Relaxed surfaces of ZrRhBi (F-43m)

Miller indices refer to the conventional cell with roughly a = 6.4 Å. A slab's termination, or an adsorbate's site, needn't be the most stable one. Unless it was free, the lattice is the bulk crystal's, which may come from another functional.

A (100) slab (10 Bi, 10 Rh and 10 Zr atoms), relaxed in r2SCAN+rVV10:
30
Lattice="6.3841 0 0 0 6.3841 0 0 0 30.9603" pbc="T T F"
Rh 1.596 4.788 7.874
Bi 3.38 0.188 8.905
Bi 6.196 3.004 8.905
Zr 3.069 3.314 9.226
Zr 0.123 6.262 9.226
Rh 1.596 1.596 10.719
Rh 4.788 4.788 10.719
Zr 0.003 3.196 12.244
Zr 3.189 6.38 12.244
Bi 6.381 0.004 12.321
Bi 3.196 3.188 12.321
Rh 4.788 1.596 13.878
Rh 1.596 4.788 13.881
Zr 0.001 0 15.48
Bi 3.193 0 15.48
Zr 3.191 3.192 15.48
Bi 6.383 3.192 15.48
Rh 1.596 1.596 17.079
Rh 4.788 4.788 17.082
Bi 3.196 3.196 18.639
Bi 6.381 6.38 18.639
Zr 3.189 0.004 18.716
Zr 0.003 3.188 18.716
Rh 4.788 1.596 20.241
Rh 1.596 4.788 20.241
Zr 0.123 0.122 21.734
Zr 3.069 3.07 21.734
Bi 6.196 3.38 22.055
Bi 3.38 6.196 22.055
Rh 1.596 1.596 23.086

A (100) slab (5 Bi, 5 Rh and 5 Zr atoms), relaxed in r2SCAN+rVV10 with the first 6 atoms held:
15
Lattice="4.5142 0 0 0 4.5142 0 0 0 29.3642" pbc="T T F"
Zr 0 0 12.288
Bi 2.257 2.257 12.288
Rh 0 2.257 13.884
Bi 0 0 15.48
Zr 2.257 2.257 15.48
Rh 2.257 0 17.076
Rh 0 2.257 7.721
Bi 0 0 9.067
Zr 2.257 2.257 9.116
Rh 2.257 0 10.713
Bi 2.257 2.257 18.63
Zr 0 0 18.703
Rh 0 2.257 20.241
Zr 2.257 2.257 21.703
Bi 0 0 22.07

A (110) slab (7 Bi, 7 Rh and 7 Zr atoms), relaxed in r2SCAN+rVV10:
21
Lattice="4.5142 0 0 0 6.3841 0 0 0 28.5427" pbc="T T F"
Bi 0 3.352 7.235
Zr 0 0.091 7.677
Rh 2.257 1.579 7.684
Zr 2.257 3.132 9.684
Rh 0 4.801 9.739
Bi 2.257 6.314 9.824
Rh 2.257 1.566 12.028
Bi 0 3.173 11.991
Zr 0 6.367 12.033
Zr 2.257 3.16 14.271
Rh 0 4.759 14.271
Bi 2.257 6.348 14.271
Rh 2.257 1.566 16.515
Zr 0 6.367 16.51
Bi 0 3.173 16.552
Bi 2.257 6.314 18.718
Rh 0 4.801 18.804
Zr 2.257 3.132 18.859
Zr 0 0.091 20.866
Rh 2.257 1.579 20.858
Bi 0 3.352 21.308

A (331) slab (10 Bi, 10 Rh and 10 Zr atoms), relaxed in r2SCAN+rVV10 with the first 12 atoms held:
30
Lattice="4.5142 0 0 2.2571 9.8386 0 0 0 28.9138" pbc="T T F"
Bi 4.514 4.143 11.894
Rh 2.257 2.589 12.26
Zr 4.514 1.036 12.626
Bi 2.257 7.767 13.358
Rh 4.514 6.214 13.725
Zr 2.257 4.66 14.091
Bi 2.257 1.553 14.823
Rh 0 0 15.189
Zr 4.514 8.285 15.555
Bi 4.514 5.178 16.288
Rh 2.257 3.625 16.654
Zr 4.514 2.071 17.02
Bi 4.513 3.006 7.507
Rh 2.256 1.523 8.043
Zr 2.257 9.822 8.389
Bi 2.257 6.78 8.729
Rh 4.514 5.132 9.341
Zr 2.257 3.649 9.65
Bi 2.257 0.485 10.515
Rh 2.257 8.799 10.778
Zr 4.514 7.186 11.087
Bi 2.257 8.797 17.768
Rh 4.514 7.274 18.141
Zr 2.257 5.69 18.522
Bi 2.257 2.496 19.159
Rh 4.514 1.021 19.618
Zr 4.515 9.284 19.945
Rh 2.258 4.597 20.843
Bi 4.515 6.382 20.916
Zr 4.514 3.225 21.147

A (110) slab (10 Bi, 10 Rh and 10 Zr atoms), relaxed in r2SCAN+rVV10 with the first 6 atoms held:
30
Lattice="4.5142 0 0 0 6.3841 0 0 0 35.3141" pbc="T T F"
Zr 0 0 16.528
Rh 2.257 1.596 16.528
Bi 0 3.192 16.528
Bi 2.257 0 18.786
Zr 2.257 3.192 18.786
Rh 0 4.788 18.786
Bi 0 3.375 7.232
Zr 0 0.112 7.674
Rh 2.257 1.598 7.683
Zr 2.257 3.155 9.682
Rh 0 4.82 9.737
Bi 2.257 6.336 9.826
Zr 0 0.005 12.036
Rh 2.257 1.586 12.031
Bi 0 3.194 11.988
Zr 2.257 3.186 14.263
Rh 0 4.784 14.269
Bi 2.257 6.375 14.282
Rh 2.257 1.592 21.045
Bi 0 3.183 21.032
Zr 0 6.378 21.051
Bi 2.257 0.002 23.326
Zr 2.257 3.197 23.278
Rh 0 4.778 23.283
Bi 0 3.144 25.489
Rh 2.257 1.628 25.577
Zr 0 6.347 25.632
Zr 2.257 3.304 27.64
Rh 0 4.79 27.631
Bi 2.257 0.183 28.082
